Relaxed crystal structures

MgRhSi (P4/nmm), relaxed in r2SCAN:
{"group": "P4/nmm", "origin": 2, "cell": {"a": 3.998, "c": 6.109}, "sites": [["Mg", "2c", 0.25, 0.25, 0.3298], ["Rh", "2a", 0.75, 0.25, 0], ["Si", "2c", 0.25, 0.25, 0.7782]]}

MgPtSi (P21/c), relaxed in r2SCAN:
{"group": "P2_1/c", "cell": {"a": 5.514, "b": 5.213, "c": 7.618, "beta": 115.68}, "sites": [["Mg", "4e", 0.2895, 0.8832, 0.6192], ["Pt", "4e", 0.1236, 0.112, 0.1976], ["Si", "4e", 0.3021, 0.3847, 0.467]]}

MgPtSi (Imm2), relaxed in r2SCAN:
{"group": "Imm2", "cell": {"a": 4.09, "b": 6.694, "c": 7.147}, "sites": [["Mg", "2a", 0, 0, 0.54], ["Mg", "2b", 0, 0.5, 0.4386], ["Si", "4d", 0, 0.1879, 0.1577], ["Pt", "4d", 0, 0.2816, 0.8327]]}
